Relaxed structures from a DFT study of an adlayer of NH on Ru(10-11)

They can include metastable forms and reference structures, such as a clean host or a free molecule. Learned potentials proposed many of the starting structures, and made any amorphous part.

A slab (H15N15Ru56), relaxed in rev-vdW-DF2 with the first 28 atoms held:
86
Lattice="9.7555 0 0 -4.8777 9.4871 0 0 0 22.5" pbc="T T F"
Ru 3.493 0 6
Ru 8.371 1.355 6
Ru 3.493 2.711 6
Ru -1.385 4.066 6
Ru 3.493 5.421 6
Ru -1.385 6.777 6
Ru 3.493 8.132 6
Ru 0.866 0 6.343
Ru 5.743 1.355 6.343
Ru 0.866 2.711 6.343
Ru 5.744 4.066 6.343
Ru 0.866 5.421 6.343
Ru 5.744 6.777 6.343
Ru 0.866 8.132 6.343
Ru 7.241 0 8.058
Ru 2.363 1.355 8.058
Ru 7.241 2.711 8.058
Ru 2.363 4.066 8.058
Ru -2.515 5.421 8.058
Ru 2.363 6.777 8.058
Ru -2.515 8.132 8.058
Ru 4.614 0 8.401
Ru -0.264 1.355 8.401
Ru 4.614 2.711 8.401
Ru -0.264 4.066 8.401
Ru 4.614 5.421 8.401
Ru -0.264 6.777 8.401
Ru 4.614 8.132 8.401
Ru 1.217 0.014 10.118
Ru 6.091 1.365 10.136
Ru 1.199 2.719 10.122
Ru 1.227 5.431 10.121
Ru 6.095 6.769 10.091
Ru 1.23 8.129 10.093
Ru 6.1 4.071 10.155
Ru 3.464 1.351 10.405
Ru 8.314 2.694 10.4
Ru 3.466 4.075 10.408
Ru -1.416 5.456 10.407
Ru 3.475 6.768 10.421
Ru -1.39 8.124 10.403
Ru 3.471 9.477 10.404
Ru -0.069 4.081 12.147
Ru -0.029 1.391 12.227
Ru 4.892 2.7 12.156
Ru 0.146 6.784 12.213
Ru 4.958 8.094 12.174
Ru 0.073 9.479 12.19
Ru 4.931 5.442 12.273
Ru -2.442 6.873 12.469
Ru 2.422 8.253 12.471
Ru 2.363 2.663 12.713
Ru 2.33 5.47 12.745
Ru 2.345 0.01 12.753
Ru 7.149 4.152 12.793
Ru 7.3 1.323 13.34
N 3.747 4.047 13.343
N -1.194 5.464 13.324
N -1.062 8.127 13.289
N 3.937 9.396 13.346
N 3.826 1.335 13.362
N -1.031 2.841 13.414
N 3.698 6.816 13.352
N 1.277 4.041 13.604
N 1.279 1.361 13.742
N 6.084 2.764 13.749
N -3.536 8.062 13.722
N 1.259 9.296 13.76
N 1.073 6.419 14.018
N 5.906 5.161 14.059
H 4.045 4.092 14.332
H -0.837 5.549 14.293
H -0.929 8.044 14.307
H 4.037 1.365 14.37
H -0.755 2.846 14.416
H 6.363 6.002 14.444
H 3.896 6.858 14.363
H 4.1 9.336 14.371
H 1.549 7.224 14.452
H 1.035 4.147 14.598
H 0.971 1.366 14.727
H 5.753 3.084 14.672
H -3.832 8.114 14.708
H 1 9.127 14.745
N 7.821 1.23 15.234
H 7.381 2.018 15.75

A slab (H15N15Ru56), relaxed in rev-vdW-DF2 with the first 28 atoms held:
86
Lattice="9.7555 0 0 -4.8777 9.4871 0 0 0 22.5" pbc="T T F"
Ru 3.493 0 6
Ru 8.371 1.355 6
Ru 3.493 2.711 6
Ru -1.385 4.066 6
Ru 3.493 5.421 6
Ru -1.385 6.777 6
Ru 3.493 8.132 6
Ru 0.866 0 6.343
Ru 5.743 1.355 6.343
Ru 0.866 2.711 6.343
Ru 5.744 4.066 6.343
Ru 0.866 5.421 6.343
Ru 5.744 6.777 6.343
Ru 0.866 8.132 6.343
Ru 7.241 0 8.058
Ru 2.363 1.355 8.058
Ru 7.241 2.711 8.058
Ru 2.363 4.066 8.058
Ru -2.515 5.421 8.058
Ru 2.363 6.777 8.058
Ru -2.515 8.132 8.058
Ru 4.614 0 8.401
Ru -0.264 1.355 8.401
Ru 4.614 2.711 8.401
Ru -0.264 4.066 8.401
Ru 4.614 5.421 8.401
Ru -0.264 6.777 8.401
Ru 4.614 8.132 8.401
Ru 1.221 0.018 10.1
Ru 6.116 1.352 10.126
Ru 1.234 2.724 10.094
Ru 6.089 4.068 10.121
Ru 1.22 5.433 10.13
Ru 6.081 6.785 10.141
Ru 1.241 8.138 10.086
Ru 8.338 0.026 10.448
Ru 3.496 1.342 10.412
Ru 8.349 2.728 10.408
Ru 3.463 4.071 10.424
Ru -1.418 5.418 10.418
Ru 3.459 6.763 10.412
Ru -1.406 8.131 10.395
Ru 0.137 1.382 12.078
Ru 4.963 2.636 12.128
Ru 0.127 4.089 12.14
Ru 4.908 8.159 12.115
Ru 4.907 5.421 12.238
Ru 0.013 6.764 12.162
Ru 0.073 9.479 12.157
Ru 2.334 8.033 12.59
Ru 2.4 0.007 12.715
Ru 7.323 4.105 12.732
Ru 2.445 2.637 12.763
Ru -2.514 6.77 12.783
N -0.956 2.773 13.341
Ru 2.574 5.405 13.345
Ru 7.648 1.097 13.365
N 3.885 1.301 13.389
N 4 3.912 13.406
N -1.015 5.417 13.359
N 3.901 7.019 13.421
N -1.071 8.123 13.368
N 6.331 2.587 13.603
N 1.272 1.306 13.692
N 1.329 3.962 13.738
N 1.255 6.795 13.706
N -3.61 8.188 13.669
N 1.343 9.331 13.717
N 6.192 5.401 13.775
H -0.648 2.867 14.323
H 4.109 1.298 14.395
H 4.285 3.882 14.405
H -0.796 5.419 14.365
H 4.119 7.039 14.435
H -0.869 8.133 14.379
H 0.82 1.218 14.624
H 5.975 2.728 14.56
H 0.988 3.772 14.692
H 5.832 5.425 14.744
H 1.048 6.992 14.698
H -3.89 8.247 14.657
H 1.02 9.093 14.669
N 8.482 0.802 14.984
N 3.011 5.524 15.247
H 3.186 9.462 15.469
H 2.776 4.623 15.716
